Relaxed point defects in Zn2WO4 (C2/c)

Each is one defect in a periodic cell, named by the atoms that it adds and removes. Nearby atoms may have rearranged, and its site needn't be the most stable one. Unless it was free, the lattice is the bulk crystal's, which may come from another functional.

Cu in place of one Zn atom (CuO40W10Zn19, charge -1), loosely relaxed in r2SCAN:
70
Lattice="0.0965 -5.4507 -8.6601 0.0965 5.4507 -8.6601 9.9551 0 -4.3557" pbc="T T T"
Cu 9.771 0.297 -19.385
O 6.091 0.558 -18.85
Zn 9.387 -1.371 -17.5
Zn 6.958 1.302 -17.23
O 5.068 -0.574 -16.656
W 3.688 1.117 -16.267
O 2.325 -0.546 -15.857
Zn 8.344 1.261 -15.361
Zn 5.945 -1.306 -15.034
Zn 9.882 4.113 -15.032
O 4.044 0.565 -14.473
O 7.915 3.203 -14.451
O 4.052 -2.202 -14.374
W 2.686 -1.091 -14.076
O 1.35 -2.25 -13.762
O 5.206 3.217 -13.843
O 9.284 -2.305 -13.692
O 1.261 0.523 -13.664
O 9.174 0.512 -13.717
Zn 7.365 -1.362 -13.184
Zn 8.966 -4.255 -12.812
Zn 4.861 1.366 -12.845
O 6.895 4.883 -12.372
O 6.967 -3.23 -12.256
O 3.046 -0.527 -12.293
O 2.969 2.236 -12.242
W 5.601 -4.335 -11.959
W 9.536 1.132 -11.952
W 1.625 1.104 -11.914
O 4.247 -3.21 -11.627
O 8.145 -0.526 -11.552
O 0.283 2.244 -11.56
O 8.174 2.249 -11.64
O 0.238 -0.568 -11.496
Zn 2.368 -4.151 -10.992
Zn 6.277 1.328 -10.998
Zn 7.838 4.152 -10.778
Zn 3.889 -1.298 -10.683
O 9.9 0.588 -10.175
O 1.987 -2.247 -10.079
O 9.87 -2.194 -10.099
O 1.999 0.531 -10.128
O 6.032 3.282 -10.107
W 8.529 -1.1 -9.778
W 4.597 4.328 -9.774
W 0.639 -1.133 -9.72
O 3.351 3.123 -9.532
O 3.228 -4.925 -9.381
O 7.182 -2.232 -9.441
O 7.145 0.566 -9.387
Zn 5.286 -1.355 -8.841
Zn 2.774 1.43 -8.506
Zn 0.764 4.609 -8.514
O 0.993 -0.52 -7.96
O 8.92 -0.516 -8.003
O 5.003 -3.271 -7.936
O 0.882 2.304 -7.932
O 8.865 2.277 -7.94
W 7.521 1.131 -7.61
O 2.338 -3.13 -7.367
O 6.163 2.249 -7.31
O 6.11 -0.517 -7.25
Zn 4.222 1.33 -6.684
Zn 1.766 -1.462 -6.341
O 7.863 0.558 -5.848
W 6.466 -1.118 -5.485
O 5.096 0.559 -5.077
Zn 3.169 -1.246 -4.484
Zn 0.879 1.251 -4.21
O 4.106 -0.535 -2.889

Cu in place of one Zn atom (CuO40W10Zn19, charge +1), loosely relaxed in r2SCAN:
70
Lattice="0.0965 -5.4507 -8.6601 0.0965 5.4507 -8.6601 9.9551 0 -4.3557" pbc="T T T"
Cu 9.621 0.931 -19.097
O 6.052 0.566 -18.838
Zn 9.506 -1.309 -17.512
Zn 6.885 1.331 -17.188
O 5.077 -0.535 -16.656
W 3.632 1.131 -16.262
O 2.285 -0.533 -15.85
Zn 8.379 1.298 -15.362
Zn 5.929 -1.283 -15.047
O 4.001 0.563 -14.468
O 4.01 -2.224 -14.395
O 7.927 3.218 -14.447
W 2.673 -1.091 -14.087
O 1.298 -2.23 -13.785
O 5.214 3.232 -13.827
O 9.238 -2.323 -13.657
O 9.161 0.536 -13.671
O 1.245 0.533 -13.604
Zn 7.244 -1.24 -13.125
Zn 4.922 1.32 -12.87
Zn 8.657 -4.102 -12.812
O 6.964 4.946 -12.398
O 3.031 -0.538 -12.299
O 6.911 -3.19 -12.229
O 3.017 2.223 -12.18
W 5.529 -4.325 -11.936
W 1.659 1.116 -11.868
W 9.601 1.115 -11.924
O 4.195 -3.197 -11.623
O 0.191 -0.546 -11.455
O 8.123 -0.487 -11.533
O 0.304 2.25 -11.537
O 8.328 2.342 -11.541
Zn 2.296 -4.176 -10.966
Zn 6.377 1.423 -11.025
Zn 8.153 4.352 -10.997
Zn 3.817 -1.316 -10.668
O 9.678 -2.437 -10.202
O 9.955 0.462 -10.175
O 1.94 -2.264 -10.07
O 2.003 0.483 -10.107
O 6.012 3.257 -10.072
W 8.479 -1.144 -9.788
W 4.632 4.333 -9.761
W 0.597 -1.157 -9.702
O 3.277 3.202 -9.45
O 3.182 -4.928 -9.368
O 7.079 -2.183 -9.441
O 7.14 0.556 -9.39
Zn 5.208 -1.295 -8.803
Zn 1.368 4.148 -8.82
Zn 2.917 1.279 -8.553
O 0.985 -0.563 -7.952
O 8.919 -0.556 -8.039
O 8.857 2.315 -8.045
O 4.934 -3.236 -7.921
O 1.011 2.203 -7.908
W 7.538 1.153 -7.646
O 2.247 -3.155 -7.353
O 6.189 2.26 -7.293
O 6.127 -0.493 -7.242
Zn 4.286 1.344 -6.673
Zn 1.701 -1.5 -6.305
Zn 9.729 -1.288 -6.35
O 7.936 0.554 -5.888
W 6.465 -1.111 -5.494
O 5.1 0.559 -5.059
Zn 3.151 -1.303 -4.452
Zn 0.88 1.252 -4.233
O 4.126 -0.538 -2.886

Cu in place of one Zn atom (CuO40W10Zn19, charge -3), loosely relaxed in r2SCAN:
70
Lattice="0.0965 -5.4507 -8.6601 0.0965 5.4507 -8.6601 9.9551 0 -4.3557" pbc="T T T"
Cu 9.807 0.904 -19.324
O 6.014 0.57 -18.849
Zn 9.05 -0.928 -17.464
Zn 7.282 1.132 -17.439
O 5.043 -0.589 -16.649
W 3.696 1.112 -16.258
O 2.316 -0.536 -15.834
Zn 8.351 1.389 -15.327
Zn 5.908 -1.297 -15.033
O 4.061 0.559 -14.454
O 4.055 -2.198 -14.376
O 7.846 3.157 -14.415
W 2.673 -1.089 -14.066
O 1.359 -2.26 -13.8
O 5.158 3.24 -13.83
O 9.217 -2.3 -13.749
O 9.165 0.518 -13.718
O 1.307 0.562 -13.636
Zn 7.332 -1.358 -13.191
Zn 8.891 -4.2 -12.865
Zn 4.94 1.319 -12.855
O 6.895 4.89 -12.376
O 6.878 -3.219 -12.274
O 3.034 -0.554 -12.263
O 3.03 2.212 -12.188
W 5.527 -4.354 -11.959
W 1.663 1.106 -11.871
W 9.549 1.075 -11.938
O 4.165 -3.244 -11.667
O 8.147 -0.589 -11.556
O 8.251 2.307 -11.584
O 0.232 -0.545 -11.511
O 0.351 2.283 -11.526
Zn 8.47 4.351 -11.213
Zn 6.395 1.477 -11.042
Zn 2.12 -4.331 -10.901
Zn 3.824 -1.419 -10.653
O 9.915 0.518 -10.157
O 1.92 -2.301 -10.095
O 9.814 -2.341 -10.12
O 2.004 0.499 -10.091
O 5.922 3.211 -10.049
W 8.526 -1.134 -9.784
W 4.572 4.319 -9.771
W 0.606 -1.135 -9.732
O 3.247 3.184 -9.521
O 3.231 -4.884 -9.376
O 7.184 -2.296 -9.439
O 7.131 0.538 -9.414
Zn 5.314 -1.468 -8.866
Zn 2.731 1.494 -8.487
Zn 0.619 4.467 -8.335
O 0.948 -0.607 -7.954
O 8.888 -0.553 -8.004
O 8.807 2.29 -7.99
O 4.998 -3.275 -7.873
O 0.88 2.306 -7.934
W 7.491 1.117 -7.647
O 2.311 -3.159 -7.348
O 6.104 -0.544 -7.27
O 6.132 2.228 -7.316
Zn 4.192 1.34 -6.683
Zn 1.724 -1.5 -6.319
O 7.845 0.56 -5.863
W 6.446 -1.118 -5.487
O 5.057 0.542 -5.093
Zn 3.185 -1.32 -4.506
Zn 0.768 1.432 -4.22
O 4.074 -0.562 -2.903
Zn 0.139 -1.007 -2.083

Cu in place of one Zn atom (CuO40W10Zn19, atomic moments summing to 0.7 μB), loosely relaxed in r2SCAN:
70
Lattice="0.0965 -5.4507 -8.6601 0.0965 5.4507 -8.6601 9.9551 0 -4.3557" pbc="T T T"
Cu 9.789 0.318 -19.359
O 6.101 0.555 -18.849
Zn 9.417 -1.375 -17.488
Zn 6.942 1.306 -17.219
O 5.064 -0.573 -16.655
W 3.677 1.112 -16.274
O 2.298 -0.544 -15.842
Zn 8.336 1.249 -15.351
Zn 5.941 -1.312 -15.036
Zn 9.792 4.104 -15.025
O 4.031 0.556 -14.477
O 7.91 3.198 -14.456
O 4.041 -2.214 -14.367
W 2.69 -1.095 -14.066
O 1.336 -2.241 -13.758
O 5.194 3.214 -13.843
O 9.308 -2.338 -13.67
O 9.158 0.492 -13.707
O 1.25 0.534 -13.641
Zn 7.367 -1.371 -13.179
Zn 8.902 -4.266 -12.865
Zn 4.849 1.359 -12.851
O 6.916 4.885 -12.387
O 7.018 -3.265 -12.258
O 3.039 -0.518 -12.292
O 2.967 2.241 -12.229
W 5.611 -4.337 -11.952
W 9.538 1.122 -11.952
W 1.622 1.117 -11.895
O 4.276 -3.195 -11.627
O 8.186 2.252 -11.634
O 0.229 -0.566 -11.481
O 8.139 -0.526 -11.548
O 0.281 2.261 -11.523
Zn 2.387 -4.141 -10.999
Zn 6.277 1.333 -11.002
Zn 7.854 4.155 -10.806
Zn 3.897 -1.276 -10.688
O 9.91 0.576 -10.181
O 2.002 -2.238 -10.077
O 9.86 -2.216 -10.113
O 1.998 0.524 -10.122
O 6.059 3.292 -10.105
W 8.528 -1.11 -9.781
W 4.611 4.323 -9.772
W 0.646 -1.142 -9.713
O 3.367 3.112 -9.533
O 3.218 -4.94 -9.383
O 7.178 -2.234 -9.438
O 7.136 0.557 -9.392
Zn 5.286 -1.356 -8.842
Zn 2.779 1.421 -8.508
Zn 0.766 4.533 -8.476
O 1.002 -0.519 -7.961
O 8.924 -0.51 -8.011
O 0.878 2.306 -7.951
O 8.844 2.291 -7.967
O 4.984 -3.266 -7.94
W 7.506 1.136 -7.631
O 2.312 -3.149 -7.371
O 6.104 -0.517 -7.251
O 6.145 2.241 -7.315
Zn 4.211 1.316 -6.669
Zn 1.763 -1.477 -6.341
O 7.866 0.546 -5.873
W 6.449 -1.124 -5.493
O 5.102 0.552 -5.069
Zn 3.171 -1.246 -4.48
Zn 0.882 1.249 -4.213
O 4.123 -0.529 -2.888
